Relaxed structures: Pb3Ca on amorphous Al2O3

The learned potential PET-MAD made the oxide and the electrode by melting and quenching. DFT then relaxed the atoms toward forces of 0.1 eV/Å.

A periodic stack of oxide and electrode (Al58Ca9O87Pb27), relaxed in r2SCAN:
181
Lattice="10.5 0 0 0 10.5 0 0 0 27.9166" pbc="T T T"
Al 3.267 9.104 0.016
O 9.043 2.276 0.21
O 4.631 10.087 0.218
O 0.972 6.538 0.314
Al 1.776 2.908 0.406
O 9.228 5.641 0.514
O 6.655 6.553 0.458
O 9.039 8.197 0.47
Al 8.588 10 0.574
Al 4.911 1.18 0.731
O 3.537 2.359 0.685
O 0.353 3.789 1.123
Al 5.328 5.637 1.159
O 1.132 1.248 1.276
Al 7.666 7.603 1.407
O 2.24 8.979 1.368
O 3.712 6.226 1.513
O 7.15 9.229 1.63
Al 0.154 5.485 1.691
Al 9.344 2.223 1.981
O 8.774 0.507 2.07
O 5.98 1.236 2.154
O 8.014 3.276 2.601
O 5.995 4.855 2.554
O 1.335 6.073 2.924
Al 7.1 10.427 2.908
Al 1.06 0.909 2.996
O 7.594 6.884 3.025
Al 2.244 9.216 3.03
Al 3.028 6.332 3.13
Al 7.867 5.014 3.159
Al 6.604 2.423 3.312
O 9.613 5.342 3.276
O 0.014 2.24 3.436
O 0.536 9.741 3.523
O 2.712 0.395 3.557
O 2.978 7.916 3.953
O 3.536 4.965 4.119
Al 5.368 4.797 4.233
O 6.227 9.292 4.185
O 7.378 1.129 4.284
O 5.297 3.007 4.339
Al 0.319 5.995 4.408
Al 6.774 7.608 4.402
O 7.229 4.661 4.799
O 5.415 6.531 4.784
Al 0.283 2.879 5.1
Al 0.208 9.286 5.22
O 0.97 4.582 5.348
O 0.611 7.516 5.315
Al 2.703 0.664 5.355
O 1.695 2.018 5.56
Al 2.768 4.67 5.723
Al 2.549 8.012 5.746
Al 5.47 9.887 5.75
O 4.415 0.84 5.837
O 9.197 2.638 5.857
O 1.865 9.663 5.895
Al 7.999 1.172 5.969
Al 5.09 2.507 6.037
O 7.563 7.642 5.979
O 9.322 10.04 6.01
Al 7.946 3.882 6.239
O 4.362 8.582 6.261
O 3.045 6.373 6.367
Al 4.782 6.874 6.418
O 6.785 2.549 6.589
O 4.019 3.792 6.613
O 6.91 10.318 6.701
Al 8.14 9.058 6.934
O 8.538 5.198 7.216
Al 7.489 6.569 7.539
O 5.779 6.162 7.615
O 8.185 8.014 8.356
Ca 10.175 5.377 8.834
Ca 4.45 4.714 8.93
Pb 9.121 2.058 9.779
Pb 4.128 1.493 10.085
Pb 2.072 7.377 10.436
Pb 1.07 0.136 10.462
Ca 7.855 8.213 10.627
Pb 1.403 3.707 10.834
Pb 7.805 4.826 10.857
Pb 4.918 6.633 11.545
Pb 6.986 0.754 11.922
Pb 5.184 3.554 12.068
Pb 4.504 9.555 12.166
Pb 10.232 6.227 12.334
Pb 2.459 1.714 12.901
Ca 9.52 2.602 13.103
Pb 1.088 9.089 13.162
Ca 2.713 5.79 13.848
Pb 8.386 8.819 13.81
Ca 7.004 5.739 13.96
Ca 5.08 2.062 14.925
Pb 5.311 8.56 15.334
Pb 10.303 5.164 15.6
Pb 2.192 8.617 16.14
Pb 0.46 1.842 16.183
Pb 7.542 3.59 16.64
Pb 9.648 9.622 16.586
Pb 2.527 3.993 16.877
Pb 5.075 5.444 16.855
Pb 6.747 0.235 17.017
Pb 7.899 7.056 16.969
Pb 3.272 0.671 17.355
Ca 0.711 6.876 18.424
Pb 5.178 8.371 18.419
Pb 10.054 3.703 18.599
Ca 5.278 2.768 19.055
O 2.129 6.336 20.189
O 4.953 4.772 20.408
O 9.996 7.447 20.517
O 5.879 1.648 20.897
Al 3.595 5.753 20.986
O 7.623 3.805 21.201
Al 6.485 5.147 21.202
O 7.103 6.764 21.196
Al 0.834 6.678 21.333
Al 8.591 7.776 21.501
O 7.494 9.201 21.461
Al 9.425 3.823 21.555
Al 6.631 0.232 21.666
O 4.357 7.065 22.031
Al 5.928 8.063 21.968
O 0.149 5.147 22.067
Al 6.289 2.751 22.263
O 5.256 9.759 22.368
O 2.83 5.098 22.526
O 1.51 7.617 22.688
O 7.413 1.365 22.837
O 6.045 4.551 22.912
O 9.479 3.178 23.195
O 9.192 7.499 23.229
Al 1.291 4.713 23.378
Al 3.01 6.742 23.391
O 4.922 2.134 23.454
O 6.516 7.527 23.59
Al 4.449 10.248 23.802
Al 8.531 2.015 24.017
Al 5.921 5.898 24.014
O 2.885 0.631 24.099
Al 3.248 2.398 24.116
O 1.641 3.128 24.127
Al 0.281 7.434 24.15
O 1.463 6.09 24.522
O 3.537 8.736 24.518
O 4.306 6.242 24.661
Al 8.035 7.52 24.664
O 0.546 9.19 24.728
O 9.846 1.212 24.948
Al 2.156 9.785 25.004
O 5.472 0.211 25.172
O 8.096 9.307 25.177
Al 5.58 1.985 25.261
O 7.327 2.281 25.321
O 7.139 5.95 25.339
Al 0.42 2.653 25.4
Al 9.667 10.026 25.531
O 4.058 2.908 25.591
O 9.628 7.207 25.72
Al 4.421 7.651 25.691
O 10.142 3.999 26.08
Al 6.618 9.759 26.141
O 5.905 8.216 26.274
O 2.23 9.974 26.748
O 1.325 1.993 26.794
Al 6.797 5.434 26.959
O 3.359 7.499 27.087
Al 7.5 2.179 27.168
O 7.458 0.295 27.308
O 5.67 2.168 27.3
Al 4.156 3.44 27.265
O 7.626 3.991 27.309
O 10.023 10.198 27.271
Al 9.941 6.997 27.435
O 5.135 4.902 27.469
Al 1.04 0.448 27.629
Al 9.401 3.995 27.628
O 2.605 4.385 27.571
Al 2.626 6.107 27.91

A periodic stack of oxide and electrode (Al58Ca9O87Pb27), relaxed in r2SCAN:
181
Lattice="10.5 0 0 0 10.5 0 0 0 27.4842" pbc="T T T"
O 7.086 2.359 0.235
O 2.317 1.607 0.267
O 6.69 7.42 0.529
Al 2.057 7.827 0.745
O 2.088 9.653 0.66
Al 8.219 1.095 0.784
Al 0.233 9.829 0.923
O 5.065 3.498 1.126
O 3.981 7.981 1.07
O 0.255 3.004 1.224
Al 6.876 4.03 1.18
Al 1.371 4.478 1.276
O 2.198 6.18 1.443
O 0.405 8.118 1.628
Al 2.379 0.628 1.705
O 10.289 5.222 1.925
O 8.622 0.492 2.337
Al 7.016 7.104 2.296
O 0.787 0.323 2.428
O 6.597 5.412 2.356
O 7.925 3.397 2.451
Al 9.651 3.643 2.458
Al 4.12 3.087 2.585
O 2.635 4.078 2.635
Al 10.328 6.814 2.644
O 3.66 1.327 2.749
Al 4.298 8.236 2.806
Al 2.616 5.787 3.107
O 8.62 7.214 3.079
O 6.04 8.38 3.117
Al 9.918 0.833 3.432
O 4.026 6.663 3.603
O 10.083 2.589 3.828
O 1.134 6.415 3.837
O 5.249 3.46 3.942
Al 7.057 4.27 3.948
O 3.448 9.405 3.855
O 8.86 4.947 4.431
Al 3.813 0.681 4.495
O 5.729 0.338 4.788
Al 8.287 6.633 4.838
Al 6.21 9.099 4.804
O 6.617 5.892 4.926
O 2.875 2.404 5.018
O 9.762 10.413 4.959
O 7.617 2.974 5.22
Al 4.923 6.357 5.188
Al 9.483 3.498 5.284
O 7.724 8.413 5.38
Al 4.265 3.44 5.496
Al 0.951 6.341 5.613
O 9.836 7.163 5.684
O 4.941 8.103 5.663
Al 3.249 8.784 5.667
Al 6.592 1.64 5.823
O 3.973 5.085 5.832
O 0.718 4.544 5.872
Al 9.392 8.869 5.858
O 2.103 7.582 6.058
O 3.347 0 6.153
Al 1.506 2.951 6.273
O 10.282 2.277 6.41
O 5.075 2.241 6.548
Al 9.434 0.756 6.587
O 7.691 0.806 6.865
O 9.624 9.68 7.382
Al 3.721 1.287 7.474
O 2.45 2.455 7.603
Ca 7.762 9.848 8.691
Pb 4.059 0.138 10.048
Pb 7.139 4.53 10.008
Pb 5.396 7.54 9.993
Pb 8.829 1.891 10.563
Pb 4.159 3.249 10.761
Pb 2.524 6.373 11.021
Pb 1.366 9.89 11.528
Pb 1.089 2.7 11.579
Pb 9.15 8.437 11.557
Pb 10.046 5.442 11.783
Pb 6.583 10.365 11.801
Pb 6.647 6.176 12.575
Pb 6.723 2.973 12.74
Pb 4.008 8.476 12.762
Ca 9.313 0.75 13.541
Pb 3.709 4.777 13.537
Ca 3.912 1.218 13.582
Ca 1.074 7.54 14.27
Ca 6.811 8.69 14.521
Pb 0.298 3.493 14.777
Pb 1.393 0.239 15.324
Pb 8.768 6.171 15.466
Pb 7.619 3.291 15.84
Pb 5.879 0.67 16.295
Pb 3.792 8.671 16.356
Pb 5.818 6.054 16.509
Pb 2.677 5.318 16.6
Pb 9.075 0.292 16.7
Pb 3.092 1.624 17.304
Pb 0.155 6.704 17.721
Ca 0.055 3.177 18.102
Ca 7.286 8.524 18.176
Ca 1.309 9.524 18.287
Ca 5.336 3.529 18.641
Pb 8.099 5.31 18.755
Al 3.342 0.583 20.123
O 4.749 1.886 20.302
O 7.635 8.641 20.362
O 2.076 9.831 20.371
O 7.583 0.973 20.502
O 10.246 3.223 20.504
O 4.746 4.403 20.74
O 10.006 0.641 20.867
O 2.374 1.939 20.996
Al 8.964 2.084 20.959
Al 8.616 9.927 21.024
Al 5.939 0.894 21.147
O 4.741 10.039 21.051
Al 7.44 7.065 21.201
Al 3.774 3.055 21.329
Al 0.76 10.066 21.449
Al 1.139 3.088 21.549
O 5.541 7.164 21.453
O 10.074 8.784 21.684
O 2.344 4.343 21.887
O 7.214 5.224 21.945
Al 5.466 5.451 21.882
Al 4.704 8.601 22.065
O 8.458 2.579 22.629
O 6.138 1.46 22.778
O 8.238 10.13 22.756
O 7.988 7.459 22.899
O 4.02 2.911 23.132
Al 8.158 4.288 23.087
O 3.245 8.557 23.155
O 1.129 10.435 23.168
O 0.689 2.734 23.268
Al 9.265 8.659 23.297
Al 3.218 4.459 23.407
Al 7.764 1.099 23.639
O 4.746 5.388 23.562
O 5.627 8.898 23.578
O 9.588 4.907 23.939
Al 1.755 8.994 23.997
Al 0.456 1.23 24.166
Al 5.131 1.945 24.194
Al 6.966 7.995 24.246
O 0.268 8.086 24.267
Al 0.5 4.04 24.458
O 7.278 4.286 24.645
Al 4.205 9.367 24.607
O 4.045 0.651 24.715
O 9.33 0.83 24.725
O 2.069 4.909 24.66
O 8.312 8.845 25.013
O 6.622 1.076 25.084
Al 5.644 5.044 25.15
O 6.562 6.691 25.406
O 2.588 9.419 25.488
O 1.432 1.5 25.567
O 5.046 3.329 25.606
Al 8.75 4.572 25.719
O 10.15 3.471 25.943
Al 0.043 7.56 25.962
O 5.225 8.94 26.099
Al 9.017 10.178 26.098
O 9.286 6.343 26.22
Al 2.905 0.638 26.255
Al 2.582 5.523 26.321
Al 6.066 0.005 26.387
O 4.324 6.019 26.367
O 1.631 7.035 26.59
Al 7.657 6.599 26.812
O 10.168 9.026 26.837
O 4.715 0.881 27.142
Al 0.731 2.359 27.094
O 1.928 4.16 27.147
Al 5.362 2.512 27.172
O 7.547 4.869 27.189
Al 5.032 7.52 27.174
O 7.586 10.272 27.219
O 9.886 0.87 27.449

A periodic stack of oxide and electrode (Al58Ca9O87Pb27), relaxed in r2SCAN:
181
Lattice="10.5 0 0 0 10.5 0 0 0 27.8775" pbc="T T T"
O 8.323 8.549 0.181
O 6.22 0.216 0.344
O 0.79 1.172 0.46
O 8.318 2.188 0.612
O 5.724 7.581 0.585
Al 6.553 6.05 0.75
Al 6.668 9.029 0.823
Al 9.482 7.364 0.874
Al 2.45 1.455 1.183
Al 9.861 1.81 1.301
Al 3.56 6.245 1.297
O 5.056 5.138 1.386
Al 2.023 8.89 1.514
Al 7.178 1.067 1.763
O 8.051 6.525 1.77
O 0.525 7.866 1.781
O 3.13 2.856 2.012
O 2.345 0.014 2.273
O 6.059 2.315 2.264
Al 4.858 3.526 2.31
O 2.295 5.382 2.328
O 3.26 7.8 2.301
O 8.949 0.803 2.535
O 6.895 9.735 2.47
O 0.109 2.734 2.668
Al 1.135 6.57 2.972
O 10.128 5.714 3.2
Al 2.467 3.762 3.412
Al 8.436 6.191 3.436
Al 10.01 1.3 3.827
O 4.195 4.218 3.85
Al 10.03 4.013 3.943
Al 2.298 0.318 4.02
Al 6.855 9.071 4.077
Al 3.593 7.861 4.159
O 8.236 4.653 4.316
O 1.708 7.439 4.399
O 8.081 7.643 4.393
O 5.452 8.039 4.374
O 2.698 1.964 4.455
O 0.593 0.096 4.575
O 1.22 4.284 4.608
O 3.324 9.597 4.734
O 9.692 2.539 4.965
O 6.864 10.382 5.378
Al 4.452 4.821 5.487
O 3.867 6.556 5.486
O 5.366 2.585 5.755
Al 3.674 2.224 5.918
Al 7.615 4.592 6.019
O 6.034 5.451 6.037
Al 5.461 7.258 6.051
Al 1.173 7.494 6.106
Al 8.529 7.393 6.15
O 10.021 8.282 6.186
Al 6.677 1.601 6.306
Al 0.192 9.944 6.279
O 3.2 3.895 6.412
Al 1.491 4.411 6.381
Al 3.344 9.729 6.541
Al 9.61 2.353 6.739
O 7.864 2.921 6.683
O 8.688 5.772 6.774
O 7.034 8 6.82
O 1.73 9.092 6.758
O 9.761 0.661 6.994
O 3.462 0.888 7.018
O 1.172 6.018 6.955
O 4.747 8.775 6.95
Al 6.335 9.607 6.965
O 0.283 3.515 7.283
O 6.348 0.635 7.762
Ca 10.13 5.295 8.633
Ca 4.596 1.212 9.087
Pb 1.138 8.293 10.175
Pb 1.26 0.998 10.271
Pb 2.81 5.712 10.392
Pb 5.488 3.909 10.604
Pb 8.542 2.756 10.815
Pb 3.894 9.651 11.369
Pb 0.799 3.81 11.906
Pb 9.297 7.408 11.973
Pb 9.7 0.024 12.296
Pb 3.563 2.148 12.336
Pb 7.538 4.961 12.804
Ca 6.61 0.948 13.102
Pb 4.198 5.243 13.203
Pb 5.837 8.008 13.185
Ca 2.191 7.831 13.307
Pb 10.386 5.844 14.364
Pb 1.318 0.1 14.979
Pb 9.139 1.915 15.109
Pb 4.282 1.403 15.404
Pb 8.518 9.108 15.367
Ca 1.614 3.51 15.749
Pb 6.621 3.974 15.869
Pb 4.775 8.863 16.299
Pb 4.084 5.85 16.419
Pb 1.506 7.838 16.578
Pb 9.025 6.093 17.043
Ca 6.713 1.05 17.491
Pb 10.088 10.485 17.67
Pb 4.065 3.111 17.933
Pb 9.21 3.11 18.069
Pb 7.405 8.518 18.277
Ca 2.747 0.038 18.404
Ca 6.36 5.371 18.95
Ca 0.554 7.1 19.672
Al 8.373 10.05 20.534
Al 8.188 2.287 20.71
O 2.243 9.885 20.668
O 10.157 9.025 20.785
O 7.01 0.792 20.911
O 9.448 0.918 21.018
O 6.808 3.684 20.953
O 2.577 6.84 21.005
O 6.68 6.248 21.08
O 4.505 1.579 21.187
O 4.956 8.959 21.229
Al 0.592 0.093 21.279
O 1.24 1.985 21.326
Al 3.134 8.526 21.404
Al 5.229 3.221 21.549
O 3.485 3.864 21.526
O 9.472 6.328 21.452
Al 5.517 0.18 21.634
Al 2.913 2.127 21.73
O 9.114 3.583 21.661
Al 7.997 5.11 21.661
Al 6.332 7.839 21.7
O 7.827 8.804 21.868
Al 2.646 5.384 22.047
Al 9.414 8.025 21.996
Al 0.225 3.182 22.206
O 0.971 4.843 22.476
O 0.763 10.245 23.042
O 2.95 8.319 23.17
O 5.357 3.11 23.334
Al 10.121 5.887 23.322
O 5.392 0.183 23.388
O 2.932 1.542 23.409
O 8.198 5.605 23.423
O 5.899 7.603 23.443
O 10.462 7.673 23.395
O 3.643 5.652 23.537
O 0.294 2.564 23.859
Al 4.192 7.294 24.048
Al 1.35 8.709 24.05
Al 1.39 1.003 24.173
Al 4.549 1.674 24.22
Al 4.706 4.413 24.405
Al 7.036 6.528 24.451
Al 5.549 9.706 24.927
O 10.434 5.321 25.031
O 5.719 5.61 25.088
O 1.868 10.005 25.222
O 3.849 3.151 25.273
Al 0.206 3.455 25.437
O 1.755 7.397 25.428
O 4.351 8.374 25.482
O 7.098 9.423 25.538
O 8.272 7.04 25.645
O 4.81 0.639 25.674
O 1.26 1.787 25.903
O 9.143 3.651 26.274
Al 8.511 8.809 26.258
O 9.978 9.724 26.324
Al 9.009 5.534 26.364
Al 2.66 2.804 26.467
O 1.589 4.22 26.518
Al 1.289 6.019 26.511
Al 2.898 8.229 26.52
Al 0.958 0.024 26.738
O 6.16 2.738 26.863
Al 5.264 1.335 27.211
Al 7.695 3.311 27.273
O 7.566 5.106 27.507
O 10.223 6.323 27.474
O 3.487 1.728 27.647
O 2.771 6.683 27.603
O 2.163 9.373 27.699

A periodic stack of oxide and electrode (Al58Ca9O87Pb27), relaxed in r2SCAN:
181
Lattice="10.5 0 0 0 10.5 0 0 0 27.087" pbc="T T T"
O 7.653 3.43 0.056
O 7.751 0.785 0.32
Al 4.586 5.435 0.409
Al 7.379 7.272 0.399
O 5.043 3.687 0.634
O 5.633 6.785 0.635
O 2.868 5.612 0.872
O 3.476 8.712 0.878
O 4.276 1.016 1.109
Al 1.842 7.808 1.099
O 6.72 8.981 1.216
Al 0.493 2.35 1.286
O 0.369 6.545 1.278
Al 2.671 10.411 1.297
Al 6.615 3.527 1.54
Al 5.044 8.292 1.739
O 1.18 9.37 1.8
Al 8.207 1.049 1.942
O 1.246 3.785 1.859
O 1.8 1.363 1.997
O 8.189 7.166 2.028
O 9.524 2.181 2.316
O 6.674 1.88 2.443
Al 1.768 5.42 2.43
O 8.999 10.074 2.364
O 6.55 4.788 2.677
Al 9.738 6.623 2.69
Al 7.921 8.757 2.748
Al 5.072 1.029 2.794
O 2.365 7.133 2.763
O 4.8 9.777 2.849
Al 2.365 2.82 3.063
Al 0.183 9.571 3.346
O 5.345 7.42 3.383
O 2.974 4.506 3.454
O 3.902 2.066 3.646
O 0.261 5.56 3.658
O 9.686 8.102 3.728
Al 6.334 5.963 3.948
Al 9.963 2.014 4.011
O 1.105 2.514 4.312
Al 2.706 7.748 4.349
O 7.257 8.985 4.386
Al 5.446 9.149 4.403
O 10.027 0.326 4.529
O 1.582 9.145 4.49
O 5.643 0.638 4.76
O 7.777 6.394 4.845
O 8.529 2.611 4.888
Al 3.544 4.9 5.077
O 5.293 5.206 5.301
Al 8.721 7.796 5.289
O 3.897 8.788 5.312
Al 6.997 1.643 5.413
Al 4.201 1.959 5.441
Al 0.632 5.662 5.397
O 2.38 6.258 5.364
Al 2.454 9.786 5.923
O 3.123 3.423 5.95
O 2.773 1.007 6.056
Al 1.521 2.54 6.068
O 5.753 2.684 6.149
Al 9.471 0.266 6.245
O 0.338 4.115 6.201
O 10.175 6.88 6.174
Al 9.312 3.211 6.454
O 9.247 9.059 6.521
O 7.892 0.901 6.698
O 10.437 1.745 6.725
Al 6.119 4.368 6.78
O 7.919 3.94 7.241
O 1.456 9.236 7.261
Al 0.044 8.13 7.414
Ca 6.986 1.658 8.612
Ca 8.475 5.162 9.143
Pb 5.26 9.189 9.114
Pb 1.678 5.544 9.183
Ca 1.729 9.905 9.448
Pb 5.042 4.544 9.472
Pb 4.171 1.537 10.126
Pb 9.575 8.072 10.098
Pb 1.206 2.567 10.36
Pb 3.389 7.453 10.87
Pb 6.539 7.023 10.995
Pb 8.559 2.655 11.262
Pb 7.348 10.218 11.252
Pb 10.443 5.404 11.832
Ca 3.285 4.518 12.305
Pb 0.466 9.067 12.662
Ca 3.958 9.993 12.728
Pb 5.622 2.314 12.875
Pb 0.342 1.814 13.246
Ca 7.623 4.623 13.923
Pb 6.042 7.555 14.138
Pb 2.673 7.258 14.482
Ca 8.03 10.457 14.467
Pb 9.46 7.278 14.823
Pb 0.824 4.685 14.946
Pb 3.254 2.352 15.263
Pb 4.851 5.336 15.926
Pb 4.519 9.578 16.055
Pb 0.693 0.898 16.343
Pb 6.116 2.071 16.261
Pb 8.987 2.911 16.421
Pb 7.297 8.212 16.957
Pb 0.383 8.484 17.21
Pb 3.378 7.349 17.775
Ca 8.32 0.119 18.79
Ca 6.577 6.288 19.378
O 8.892 6.318 19.79
Al 9.666 7.909 19.779
O 10.252 0.667 20.042
O 2.674 0.485 20.344
O 7.651 1.591 20.518
Al 1.108 10.199 20.535
O 7.273 4.295 20.574
O 0.79 8.406 20.579
O 8.441 8.926 20.618
Al 8.913 4.898 20.784
O 4.804 2.985 20.903
Al 9.326 1.759 21
O 10.005 3.424 20.968
Al 3.37 1.874 21.064
Al 6.555 2.805 21.13
O 5.856 7.75 21.065
O 2.473 3.38 21.399
O 0.608 5.874 21.447
Al 0.968 4.167 21.7
Al 1.781 7.27 21.682
O 3.257 6.017 21.756
Al 7.22 8.576 21.796
Al 4.019 4.394 21.888
O 3.223 8.454 21.931
Al 4.571 7.219 22.154
O 5.583 5.421 22.429
O 1.218 10.419 22.361
O 8.793 5.358 22.493
Al 2.943 10.02 22.646
O 3.82 1.081 22.668
O 9.159 1.102 22.701
O 6.409 2.178 22.93
Al 7.233 5.788 23.107
O 6.702 9.786 23.053
O 7.486 7.509 23.228
Al 10.327 6.008 23.28
Al 7.497 0.829 23.386
O 0.725 4.403 23.426
O 0.989 7.451 23.403
Al 0.117 0.572 23.516
O 4.178 3.819 23.616
Al 4.769 2.167 23.732
O 4.977 7.26 23.986
Al 4.955 5.382 24.333
Al 6.391 8.391 24.436
O 2.882 9.486 24.376
O 0.831 1.912 24.469
O 6.739 5.153 24.741
Al 0.224 3.572 24.849
Al 1.341 8.526 24.788
O 9.566 6.01 24.875
O 0.275 9.992 24.928
O 7.775 0.755 25.101
O 9.008 3.317 25.103
O 4.532 1.518 25.379
O 5.482 9.583 25.626
Al 3.888 10.281 25.613
Al 8.168 4.774 25.777
O 3.966 5.256 25.804
Al 0.976 0.869 25.909
O 7.52 8.305 25.939
O 0.744 4.711 26.166
Al 8.43 2.009 26.255
O 1.172 7.634 26.318
Al 10.339 6.302 26.518
Al 7.036 9.951 26.512
O 2.412 0.167 26.596
O 2.546 2.882 26.639
Al 2.419 4.596 26.559
O 10.274 1.717 26.886
Al 4.131 2.298 26.988
O 8.55 5.975 27.019

A periodic stack of oxide and electrode (Al58Ca9O87Pb27), relaxed in r2SCAN:
181
Lattice="10.5 0 0 0 10.5 0 0 0 26.8989" pbc="T T T"
O 7.683 8.437 0.09
Al 10.024 3.358 0.463
O 1.995 5.932 0.615
O 7.04 5.702 0.713
Al 0.35 6.365 0.738
O 4.441 1.724 1.23
O 9.221 1.91 1.238
O 1.312 3.218 1.156
O 4.225 4.612 1.281
O 6.669 3.249 1.434
O 9.95 4.937 1.402
O 2.617 9.58 1.373
O 6.808 0.226 1.492
Al 5.026 10.405 1.514
Al 10.077 0.365 1.601
Al 7.547 1.773 1.792
Al 7.399 9.012 1.785
O 0.384 7.758 1.892
Al 2.89 5.522 2.03
O 5.615 8.625 1.951
Al 5.003 3.188 2.063
O 0.979 1.034 2.353
Al 1.95 8.348 2.443
O 9.068 9.639 2.423
Al 7.118 5.886 2.488
O 3.207 7.16 2.721
O 7.934 7.459 2.664
Al 2.538 0.354 2.93
Al 1.426 2.845 2.901
O 4.313 0.051 3.189
Al 9.706 4.707 3.161
Al 4.865 7.627 3.203
Al 9.57 7.923 3.18
O 2.197 4.638 3.413
O 7.984 4.617 3.392
O 5.636 6.049 3.424
O 7.665 1.866 3.517
O 2.714 1.972 3.737
O 10.434 3.251 3.85
O 5.452 3.399 3.769
O 10.14 6.231 3.766
O 1.702 9.477 3.806
Al 7.232 3.386 4.457
O 4.903 8.542 4.712
Al 4.975 10.32 4.835
Al 8.079 0.855 4.907
Al 4.983 4.711 4.921
O 9.946 8.334 4.902
O 9.84 0.544 5.037
Al 2.431 5.16 5.194
Al 0.527 9.682 5.213
O 6.579 0.192 5.34
O 3.93 6.135 5.342
Al 10.201 2.302 5.431
Al 2.881 2.148 5.506
Al 10.14 6.617 5.495
O 3.525 3.781 5.64
O 8.391 2.512 5.733
O 3.752 0.614 5.947
O 6.475 4.376 5.868
O 1.239 6.11 6.019
O 1.268 2.232 6.084
Al 4.71 7.513 6.12
O 8.817 5.882 6.221
O 1.478 9.44 6.614
O 6.162 7.023 6.887
Al 7.302 5.712 6.972
O 3.893 8.492 7.304
Al 2.986 10.056 7.295
Ca 7.047 2.683 7.756
Ca 1.804 7.41 7.933
Pb 10.108 3.509 8.856
Ca 5.715 8.042 8.9
Pb 9.309 8.264 9.27
Pb 3.731 5.076 9.531
Pb 5.697 0.658 9.817
Pb 7.665 5.26 9.836
Pb 9.037 0.726 9.886
Pb 2.256 10.201 10.033
Pb 2.148 2.676 10.646
Pb 0.699 5.746 10.582
Pb 3.445 7.617 11.162
Pb 5.652 3.288 11.342
Pb 7.321 9.149 11.629
Ca 9.111 3.668 12.243
Ca 0.116 8.279 12.43
Ca 4.315 0.012 12.735
Ca 5.89 6.216 12.737
Pb 9.443 0.642 13.243
Pb 1.866 2.916 13.876
Pb 3.015 7.603 14.321
Pb 0.376 5.581 14.661
Pb 6.841 1.172 14.995
Pb 7.146 4.312 15.205
Pb 8.169 7.289 15.211
Pb 1.55 10.222 15.272
Pb 3.84 4.84 15.429
Pb 5.434 8.952 15.623
Pb 3.908 1.447 15.769
Pb 9.736 2.731 15.839
Pb 9.068 10.05 16.259
Pb 1.755 6.708 17.306
Pb 9.207 5.501 17.593
Ca 1.873 3.317 17.674
Ca 4.723 7.292 18.396
O 2.512 3.712 19.809
Al 2.674 5.485 19.823
O 3.888 8.59 20.111
Al 8.812 4.295 20.313
O 7.21 4.951 20.255
O 4.338 5.858 20.378
O 6.874 10.124 20.414
O 8.329 2.482 20.563
O 6.387 7.683 20.57
O 9.542 8.294 20.624
O 0.016 3.548 20.812
O 1.703 6.755 20.831
Al 5.348 9.231 20.802
Al 6.016 5.926 20.94
Al 7.905 8.655 20.872
O 0.799 1.233 21.12
Al 7.24 1.228 21.162
Al 1.745 2.922 21.161
Al 0.011 7.11 21.404
Al 2.973 7.89 21.477
Al 9.742 1.952 21.551
O 9.569 5.62 21.557
O 5.885 1.827 21.98
O 8.674 0.57 22.154
O 2.882 1.809 22.171
Al 1.765 0.431 22.324
O 1.984 9.171 22.271
O 4.753 9.751 22.314
O 1.84 4.36 22.47
Al 0.041 4.476 22.541
O 7.709 8.557 22.674
Al 4.454 2.123 22.846
O 6.267 5.894 22.782
O 3.473 6.933 22.945
O 10.074 2.828 23.081
O 4.534 3.899 23.189
Al 3.198 5.15 23.254
O 0.255 7.368 23.272
Al 8.456 9.99 23.528
Al 6.715 7.421 23.559
Al 6.158 4.391 23.784
O 0.906 0.149 23.909
O 7.502 3.248 23.922
Al 1.142 8.832 23.853
Al 5.282 10.042 23.915
O 9.918 5.01 24.195
O 6.935 0.04 24.264
O 4.529 1.133 24.37
O 5.377 8.287 24.368
Al 9.578 6.691 24.537
Al 9.328 3.318 24.622
O 9.496 9.035 24.607
Al 7.31 1.673 24.777
Al 3.838 7.339 24.821
O 9.029 1.331 24.924
O 7.724 6.818 24.892
O 3.188 5.615 24.957
O 2.493 8.632 25.181
Al 0.209 0.87 25.426
O 5.837 4.665 25.53
O 0.39 2.749 25.792
O 6.366 2.172 26.13
O 3.579 3.162 26.056
O 1.962 0.866 26.216
Al 4.665 1.652 26.192
O 10.104 7.139 26.229
O 8.658 3.779 26.27
Al 4.177 5 26.312
O 4.835 6.844 26.342
Al 9.295 8.758 26.324
Al 6.649 6.99 26.438
Al 2.819 9.851 26.52
Al 2.021 2.605 26.568
O 4.528 10.313 26.602
Al 6.98 3.991 26.743
O 10.212 10.189 26.842
